Relaxed surfaces of Ca3Mg5F16 (C2/c)

Miller indices refer to the conventional cell with roughly a = 39.3 Å, b = 5.5 Å, c = 5.2 Å, beta = 95.7°. A slab's termination, or an adsorbate's site, needn't be the most stable one. Unless it was free, the lattice is the bulk crystal's, which may come from another functional.

A (711) slab (24 Ca, 128 F and 40 Mg atoms), relaxed in r2SCAN+rVV10:
192
Lattice="7.5612 0 0 -2.5742 24.4436 0 0 0 27.2344" pbc="T T F"
F 5.782 0.154 7.674
F 4.918 22.182 7.908
F 2.137 6.287 8.074
F 2.753 0.908 8.24
F 3.218 3.747 8.202
F 4.964 15.636 8.229
F 1.171 15.695 8.244
F -0.662 19.003 8.16
F 3.116 18.969 8.166
F -1.223 12.386 8.385
F 3.514 12.522 8.364
F 6.764 6.839 8.514
F -0.362 9.722 8.471
F 1.242 22.494 8.503
Mg 4.799 24.016 8.634
Mg 1.889 2.528 8.752
F 0.399 4.015 8.834
F 0.131 1.533 8.862
Mg 3.639 5.45 8.947
Mg 1.715 24.391 8.895
Ca 2.997 14.548 8.993
Ca 1.22 17.871 8.999
Ca 4.999 17.863 8.955
Ca 3.122 21.145 8.975
Ca -0.684 21.23 8.956
Mg 5.921 8.446 9.051
F 4.445 9.846 9.103
Ca -0.706 14.595 9.113
F 4.184 7.358 9.219
Mg 0.26 11.388 9.192
Mg 0.705 5.961 9.31
F 1.058 13.139 9.319
Mg 6.388 2.951 9.381
Mg 4.807 11.795 9.516
Mg 2.842 8.756 9.637
F 5.301 4.603 9.705
F 1.235 20.083 9.729
F 5.03 20.116 9.748
F 4.922 1.802 9.819
F -0.706 16.811 9.786
F 3.141 16.774 9.826
F -1.31 23.343 9.752
F 3.388 23.42 9.841
F 1.824 10.43 9.945
F 1.263 7.756 10.157
F 5.007 13.712 10.236
F 2.354 5.274 10.427
F -1.129 11.225 10.636
F 2.111 2.387 10.658
F 1.137 24.348 10.859
F 6.121 8.349 10.977
F -0.274 5.898 11.131
F 6.849 3.146 11.263
F 3.746 11.821 11.334
F 2.696 14.528 11.322
F 1.256 17.878 11.316
F 5.057 17.958 11.322
F -0.575 21.225 11.267
F 3.172 21.22 11.279
F -0.077 14.711 11.362
F 3.322 8.989 11.514
Mg 3.872 1.806 11.559
Mg 5.786 4.791 11.715
F 0.135 0.416 11.778
F 4.447 6.259 11.935
Mg 0.246 7.692 11.866
Mg 2.285 10.67 11.919
F 4.108 3.709 11.999
Ca -0.635 23.433 11.98
Mg 0.767 2.206 12.144
Mg 4.34 13.63 12.084
Ca -0.682 16.788 12.082
Ca 1.295 20.128 12.067
Ca 5.095 20.124 12.088
Ca 3.239 23.479 12.086
F 0.953 12.124 12.15
Ca 3.216 16.846 12.155
Mg 2.765 5.172 12.313
F 0.599 9.587 12.275
Mg 4.815 8.118 12.448
F 4.981 15.434 12.397
Mg -0.743 11.063 12.524
Mg 1.24 14.008 12.578
F 5.183 1.105 12.79
F 2.424 1.293 12.847
F 1.745 6.84 12.786
F 3.173 19.042 12.848
F 5.103 22.311 12.817
F 1.328 22.396 12.811
F 1.319 4.01 12.913
F -0.547 19.013 12.9
F 5.796 12.71 13
F 5.302 9.952 13.104
F 1.395 15.934 13.226
F 6.477 7.49 13.372
F 6.123 4.605 13.643
F 2.946 13.472 13.591
F 2.592 10.588 13.862
F 0.113 2.143 14.008
F 3.767 8.125 14.13
F 3.274 5.367 14.234
F 0.189 14.067 14.321
F -0.519 23.507 14.334
F -0.237 11.237 14.448
F -0.916 16.784 14.387
F 3.886 16.972 14.444
F 5.167 20.125 14.424
F 1.392 20.209 14.417
F 3.322 23.479 14.387
Mg 0.268 4.069 14.657
Mg 2.251 7.014 14.71
F 4.089 2.643 14.838
Mg 4.255 9.959 14.786
Mg -1.257 12.905 14.921
F 0.909 8.49 14.959
Ca 5.853 1.231 15.079
F 0.555 5.953 15.084
Mg 0.741 15.871 15.09
Ca 3.256 19.042 15.148
Ca 1.4 22.397 15.146
Ca 2.19 1.289 15.152
Mg 4.729 4.447 15.15
F 4.962 14.368 15.235
Ca 5.2 22.393 15.168
Mg -0.777 7.407 15.315
F 4.622 11.818 15.299
Ca -0.431 19.088 15.254
Mg 1.262 10.385 15.368
Mg 3.283 13.287 15.519
F 1.373 17.662 15.457
F 5.748 9.088 15.72
Mg 5.197 16.271 15.675
F 4.012 0.119 15.913
F 0.252 0.199 15.919
F 1.585 3.366 15.873
F 6.374 3.549 15.912
F 5.323 6.256 15.901
F 2.221 14.931 15.971
F -0.491 21.296 15.968
F 3.323 21.301 15.955
F 1.782 12.18 16.103
F 2.949 9.728 16.257
F 5.358 18.172 16.375
F 2.637 6.852 16.598
F -0.603 15.69 16.576
F -0.845 12.803 16.808
F 4.062 4.365 16.999
F 0.245 10.321 17.077
F -0.316 7.647 17.289
F 2.214 1.266 17.449
F 5.928 1.303 17.408
F 4.148 16.275 17.416
F 3.107 19.101 17.394
F 3.768 13.474 17.53
F 0.244 19.177 17.482
F -2.302 22.438 17.505
F 1.465 22.405 17.487
Mg 6.227 9.321 17.597
Mg 4.263 6.282 17.719
F 0.45 4.938 17.916
Mg 0.803 12.116 17.924
Mg 2.681 15.126 17.854
Mg 1.248 6.689 18.043
F 4.886 10.719 18.015
Ca 2.214 3.483 18.121
F 4.624 8.231 18.132
Ca 0.288 0.206 18.235
Ca 6.072 3.529 18.241
Mg 3.148 9.631 18.183
Ca 4.07 0.214 18.28
Mg 5.43 12.627 18.287
Mg 4.78 18.13 18.339
Ca -0.382 21.291 18.278
Ca 3.373 21.376 18.259
F 1.109 14.062 18.401
F 1.377 16.545 18.372
Mg -0.381 15.549 18.482
Mg 1.696 18.505 18.6
F 2.305 11.238 18.72
F 5.253 20.027 18.731
F 2.731 5.691 18.849
F 1.87 8.355 18.763
F 5.555 5.555 18.87
F 0.337 2.382 18.991
F 4.105 2.441 19.006
F 5.851 14.33 19.032
F -1.244 17.169 18.995
F -0.404 23.518 19.075
F 3.379 23.552 19.069
F -0.629 11.791 19.161
F 1.577 20.338 19.327
F 3.288 17.923 19.56

A (91-1) slab (24 Ca, 128 F and 40 Mg atoms), relaxed in r2SCAN+rVV10:
192
Lattice="7.5612 0 0 3.4789 25.0243 0 0 0 26.9163" pbc="T T F"
F 10.369 21.638 7.597
F 6.134 15.262 7.916
F 2.67 9.314 8.05
F 7.254 17.798 8.064
F 6.486 20.824 8.149
F 4.668 24.449 8.062
F 8.443 24.406 8.067
F 6.735 2.652 8.165
F 3.65 11.899 8.249
F 3.013 2.744 8.328
F 7.693 5.73 8.353
F 7.331 8.731 8.405
F 3.164 14.717 8.374
F 4.907 5.94 8.662
Ca 8.526 22.103 8.706
Ca 4.615 22.208 8.72
Mg 7.642 16.072 8.808
F 4.401 17.488 8.762
Mg 6.037 19.038 8.783
Ca 3.064 0.446 8.902
Ca 6.842 0.423 8.927
Mg 6.505 7.103 8.908
Mg 4.143 10.192 8.934
F 8.401 11.633 8.855
Mg 2.32 13.09 8.864
Ca 0.967 3.744 9.047
F 8.152 14.135 9.051
Ca 4.927 3.672 9.177
F 4.771 8.35 9.228
Mg 4.705 15.544 9.162
Mg 8.765 9.66 9.256
Mg 2.833 18.539 9.307
Mg 6.819 12.719 9.441
F 4.299 19.88 9.36
Mg 3.411 6.956 9.494
F 9.058 19.875 9.477
F 6.581 23.206 9.545
F 2.655 5.15 9.744
F 5.792 11.026 9.697
F 9.249 16.902 9.67
F 10.357 23.264 9.68
F 1.122 1.538 9.797
F 4.981 1.472 9.796
F 5.263 13.73 9.983
F 1.784 7.831 10.064
F 6.382 16.21 10.293
F 6.755 4.256 10.448
F 2.838 10.32 10.406
F 6.585 19.215 10.588
F 2.54 13.133 10.789
F 6.664 7.187 10.856
F 3.751 15.569 10.983
F 7.777 9.664 11.07
F 4.746 21.971 11.064
F 8.479 22.019 11.06
F 3.076 0.308 11.204
F 6.878 0.336 11.336
F 4.204 3.56 11.33
F 7.31 12.446 11.309
F 2.968 18.439 11.252
F 3.909 6.583 11.369
F 1.442 3.55 11.601
Mg 6.274 10.762 11.682
Mg 4.241 13.746 11.694
Mg 9.834 16.61 11.687
Mg 2.873 4.891 11.766
Mg 8.335 7.858 11.76
Ca 8.491 19.828 11.759
F 4.953 9.289 11.893
F 8.428 15.159 11.871
Ca 4.795 19.777 11.872
Ca 6.625 23.082 11.895
Ca 10.385 23.091 11.932
Ca 1.246 1.332 12.141
Ca 4.915 1.397 12.079
F 1.163 5.976 12.116
F 4.599 11.837 12.05
Mg 6.708 16.265 12.193
Mg 7.35 4.505 12.27
Mg 5.368 7.421 12.337
Mg 3.26 10.36 12.291
Mg 8.806 13.288 12.28
F 8.201 17.599 12.323
F 5.422 17.645 12.588
F 10.417 20.838 12.581
F 6.693 2.685 12.727
F 2.272 8.671 12.714
F 5.691 14.577 12.688
F 6.666 20.875 12.685
F 4.767 24.104 12.748
F 8.469 24.183 12.795
F 1.737 11.444 12.895
F 5.849 5.557 12.958
F 2.925 13.89 13.203
F 7.023 8.007 13.287
F 3.152 1.965 13.409
F 2.901 16.84 13.507
F 6.591 10.798 13.63
F 3.129 4.916 13.713
F 4.316 7.361 14.021
F 7.765 13.249 13.958
F 8.624 19.647 14.121
F 7.923 4.229 14.228
F 3.781 10.134 14.202
F 6.922 16.12 14.189
F 4.765 19.725 14.168
F 10.427 22.955 14.231
F 0.631 1.161 14.328
F 6.677 22.992 14.336
F 5.414 1.207 14.593
Mg 4.808 5.517 14.637
Mg 2.793 8.445 14.626
Mg 8.246 11.384 14.579
Mg 6.264 14.301 14.647
Mg 6.906 2.54 14.723
F 4.89 12.829 14.8
Ca 8.699 17.408 14.837
Ca 4.807 17.474 14.776
F 1.454 6.969 14.866
F 5.186 3.647 15.045
F 8.661 9.516 15.023
Ca 2.907 20.747 15.021
Ca 6.708 20.739 14.985
Ca 4.737 24.053 15.044
Mg 3.78 2.196 15.229
Mg 1.812 5.06 15.223
Mg 7.34 8.044 15.235
Mg 5.28 10.947 15.156
Mg 3.18 13.914 15.15
Ca 8.602 24.001 15.158
F 4.611 15.255 15.315
F 2.144 12.222 15.547
F 6.305 6.36 15.608
F 9.41 15.245 15.586
F 6.737 18.469 15.58
F 3.085 0.367 15.665
F 2.977 18.497 15.713
F 5.837 9.142 15.846
F 2.302 3.236 15.933
F 8.614 21.811 15.856
F 4.786 21.859 15.852
F 3.513 5.672 16.128
F 6.95 11.619 16.061
F 10.508 24.615 16.329
F 3.215 8.486 16.51
F 6.859 14.549 16.468
F 7.233 2.596 16.623
F 0.791 5.076 16.934
F 4.269 10.974 16.852
F 4.931 17.267 17.119
F 8.633 17.334 17.121
F 4.366 1.903 17.246
F 7.823 7.779 17.22
F 3.398 13.655 17.173
F 6.736 20.566 17.237
Mg 2.642 11.85 17.423
F 2.951 20.623 17.371
F 8.035 23.954 17.439
Mg 6.795 6.087 17.475
Mg 3.221 0.266 17.609
F 5.233 23.95 17.556
Mg 4.849 9.146 17.66
F 8.844 10.455 17.688
Ca 8.688 15.134 17.74
Mg 1.349 3.261 17.754
F 5.462 4.67 17.866
Ca 5.086 15.062 17.869
Mg 1.91 8.613 17.982
Mg 7.109 11.702 18.008
Ca 2.989 18.359 18.014
Ca 6.772 18.383 17.99
Mg 5.973 2.733 18.109
Mg 3.734 5.715 18.052
F 5.213 7.173 18.062
Mg 3.495 24.791 18.133
F 1.652 1.317 18.154
Ca 4.917 21.622 18.196
Ca 8.567 21.727 18.21
F 8.707 12.866 18.254
F 2.889 4.088 18.543
F 6.283 10.074 18.511
F 5.921 13.076 18.563
F 3.04 16.062 18.588
F 2.403 6.906 18.667
F 6.879 16.154 18.751
F 8.65 19.424 18.85
F 10.607 23.006 18.767
F 6.36 1.007 18.852
F 3.383 9.491 18.866
F 4.864 19.38 18.854
F 7.48 3.543 19
F 6.724 22.192 19.319

A (110) slab (12 Ca, 64 F and 20 Mg atoms), relaxed in r2SCAN+rVV10 with the first 40 atoms held:
96
Lattice="5.2115 0 0 -1.9495 19.7741 0 0 0 27.3282" pbc="T T F"
F 2.123 3.952 11.532
Mg 3.882 4.985 11.635
Ca 1.656 7.582 11.806
F 3.068 14.483 11.805
F 0.417 1.495 11.85
F 0.239 19.215 12.138
Mg 3.909 0.495 12.185
F 0.304 11.839 12.501
F 2.91 11.845 12.545
F 0.463 14.578 12.489
F -1.467 16.765 12.506
F 3.389 6.459 12.779
Mg 1.303 2.873 12.934
F 0.326 9.132 12.867
F 2.932 9.142 12.935
Mg 1.986 15.8 12.888
F 4.808 3.921 12.982
F 3.026 1.876 13.264
Mg -0.647 18.187 13.557
F 2.841 19.236 13.601
F 0.784 6.596 13.754
Ca -1 13.35 13.765
F 1.059 17.193 13.891
Ca 1.631 10.646 14.073
F 2.203 4.099 14.255
Ca 4.262 7.942 14.382
F 2.478 14.696 14.393
F 0.421 2.056 14.545
Mg 3.909 3.104 14.589
F 0.236 19.415 14.883
F 0.33 12.15 15.211
F -1.546 17.371 15.164
Mg 1.959 18.419 15.213
Mg 1.276 5.492 15.259
F 2.936 12.159 15.279
F -0.127 14.832 15.367
F 4.729 4.526 15.641
F 0.352 9.447 15.601
F 2.958 9.453 15.646
F 2.799 6.713 15.657
F 3.293 8.617 7.687
F 0.54 5.679 8.342
F 2.471 3.41 8.815
Ca 1.955 9.9 8.849
Ca 4.292 7.164 9.001
F 0.214 1.221 9.105
Mg 3.936 2.357 9.36
F 0.457 18.739 9.414
Mg 1.323 4.672 9.768
F 0.485 11.217 9.845
F 3.029 11.51 9.842
F 3.401 16.542 9.755
F 0.543 8.553 9.932
F 0.225 14.34 9.891
Mg 1.927 17.687 9.985
F 2.805 5.949 10.172
F 4.813 3.765 10.253
Mg 1.304 0.242 10.435
F 3.111 8.682 10.357
F 2.973 1.322 10.612
F 0.203 6.054 10.935
Ca 1.558 12.924 10.915
F 2.889 19.049 10.889
Mg -0.659 15.586 11.021
F 1.045 16.639 11.263
Ca -0.944 10.362 11.372
Mg 1.295 1.021 15.943
F 3.013 2.081 16.023
F 4.795 0.007 16.326
Ca 1.59 13.658 16.314
F 0.188 6.811 16.388
Mg -0.682 16.289 16.505
F 1.06 17.343 16.618
Ca -0.867 11.042 16.839
F 2.199 4.681 16.912
Mg 3.903 5.727 17.147
F 0.353 2.243 17.247
Ca 1.618 8.35 17.188
F 2.966 15.222 17.191
F 2.212 0.197 17.531
Mg 3.882 1.28 17.72
F 0.188 12.769 17.843
F 2.836 12.453 17.934
F -1.644 17.509 17.911
F 0.306 15.415 18.033
Mg 1.304 3.601 18.163
F 3.066 7.063 18.224
F 0.277 9.729 18.194
F -0.17 4.748 18.398
Mg 1.831 16.629 18.398
F 2.779 2.56 18.735
Mg -0.735 18.934 18.756
Ca -1.248 14.033 18.903
F 4.962 0.312 19.053
F 0.733 17.916 19.355
F 2.6 15.509 19.765

A (31-1) slab (18 Ca, 96 F and 30 Mg atoms), relaxed in r2SCAN+rVV10:
144
Lattice="7.5612 0 0 0.2638 20.0396 0 0 0 25.5739" pbc="T T F"
F 4.168 10.94 7.413
F 0.437 10.855 7.49
F 6.667 0.694 7.609
F 2.052 18.325 7.568
F 4.157 16.428 7.677
F 4.814 2.755 7.809
F 0.243 13.46 7.78
Ca 6.066 12.092 7.917
Mg 0.673 19.472 7.899
Ca 2.258 12.226 7.971
F 2.015 4.918 8.298
F 6.719 5.149 8.29
Mg 3.496 3.717 8.647
F 4.225 13.358 8.553
F 1.215 15.762 8.565
F 1.85 2.515 8.707
Mg 0.404 3.876 8.733
F 2.379 7.978 8.722
F 6.107 8.035 8.674
Mg 5.563 17.068 8.702
Mg 2.645 16.957 8.813
F 7.052 18.214 8.759
F 3.727 0.469 8.856
Mg 5.443 1.36 8.979
Ca 0.465 9.175 9.039
Ca 4.231 9.232 9.08
F 6.102 10.548 9.447
F 2.373 10.556 9.416
F 6.098 15.445 9.449
F 4.241 5.173 9.548
F 0.895 0.065 9.627
Mg 0.328 14.408 9.556
F 4.214 17.959 9.701
F 6.821 2.604 9.779
F 1.718 13.087 9.944
Mg 2.423 1.2 10.032
Ca 6.123 6.242 10.142
F 6.409 13.105 10.063
Mg 4.702 14.247 10.238
Ca 2.398 6.259 10.288
F 3.279 15.575 10.317
F 3.941 2.514 10.388
F 0.594 4.698 10.505
F 1.612 17.641 10.515
F 6.048 20.02 10.473
F 0.474 7.476 10.564
F 4.276 7.568 10.647
Mg 7.677 18.874 10.753
F 0.468 10.093 11.179
F 4.262 10.166 11.276
F 0.511 15.286 11.333
Mg 4.671 18.839 11.347
F 6.311 17.59 11.369
F 2.912 0.024 11.515
F 1.345 2.03 11.524
F 4.109 12.83 11.46
Ca 2.301 11.431 11.553
Ca 6.203 11.428 11.643
Mg 7.4 3.269 11.656
F 5.797 4.466 11.78
Mg 2.198 16.26 11.836
F 3.012 4.591 11.929
F 5.284 14.879 12.122
Mg 4.32 3.216 12.218
F 2.36 7.145 12.441
F 6.218 7.075 12.44
F 0.523 12.571 12.388
F 3.629 17.475 12.416
F 0.439 19.78 12.448
F 5.986 2.072 12.515
Mg 6.751 16.068 12.566
Ca 0.509 8.418 12.787
Ca 4.289 8.418 12.787
Mg 1.828 0.767 13.008
F 6.219 9.691 13.133
F 2.361 9.761 13.134
F 2.593 14.763 13.059
F 0.843 17.095 13.126
F 0.495 4.265 13.186
F 5.214 19.4 13.158
Mg 4.259 13.62 13.356
F 3.295 1.956 13.452
F 5.567 12.244 13.644
Mg 6.381 0.576 13.738
F 2.782 12.369 13.794
Ca 2.376 5.407 13.931
Mg 1.179 13.567 13.918
Ca 6.278 5.405 14.021
F 7.234 14.806 14.05
F 4.47 4.005 14.114
F 5.667 16.812 14.059
F 0.507 1.55 14.241
Mg 4.172 18.036 14.227
F 2.531 19.285 14.205
F 4.317 6.67 14.298
F 0.549 6.742 14.395
Mg 1.165 18.001 14.821
F 4.303 9.267 14.927
F 0.544 9.36 15.01
F 0.424 12.137 15.069
F 2.795 16.855 15.101
F 7.231 19.234 15.059
F 4.638 14.321 15.186
F 5.3 1.26 15.257
Mg 3.877 2.589 15.336
Ca 6.181 10.576 15.286
Ca 2.456 10.594 15.432
F 2.17 3.73 15.511
Mg 6.156 15.636 15.542
F 6.861 3.749 15.63
F 1.758 14.231 15.794
F 7.684 16.771 15.947
F 4.629 18.916 15.873
Mg 0.69 2.428 16.018
F 4.338 11.662 16.026
F 2.481 1.391 16.125
F 2.477 6.287 16.127
F 6.206 6.279 16.158
Ca 4.348 7.603 16.494
Ca 0.553 7.661 16.535
Mg 3.136 15.476 16.595
F 4.852 16.367 16.718
Mg 0.614 12.959 16.841
F 1.79 18.661 16.815
Mg 6.198 19.918 16.761
F 2.472 8.801 16.9
F 6.2 8.858 16.852
Mg 5.083 13.118 16.927
F 6.729 14.32 16.867
Mg 3.28 19.807 16.872
F 7.364 1.074 17.009
F 4.354 3.477 17.021
F 1.86 11.687 17.284
F 6.564 11.917 17.276
Ca 6.321 4.609 17.602
Ca 2.513 4.744 17.657
Mg 0.608 17.403 17.675
F 0.775 3.376 17.794
F 3.765 14.081 17.765
F 4.422 0.407 17.897
F 1.912 16.142 17.965
F 6.79 18.55 18.006
F 0.58 5.981 18.084
F 4.411 5.895 18.161
